Relaxed crystal structures

K2C8(BH4) (R3m), relaxed in PBEsol:
{"group": "R3m", "cell": {"a": 4.957, "c": 26.11}, "sites": [["K", "3a", 0, 0, 0.1018], ["K", "3a", 0, 0, 0.9024], ["B", "3a", 0, 0, 0.5018], ["H", "3a", 0, 0, 0.5491], ["H", "9b", 0.1353, 0.8647, 0.4855], ["C", "3a", 0, 0, 0.3352], ["C", "3a", 0, 0, 0.669], ["C", "9b", 0.167, 0.833, 0.002], ["C", "9b", 0.833, 0.167, 0.0022]]}
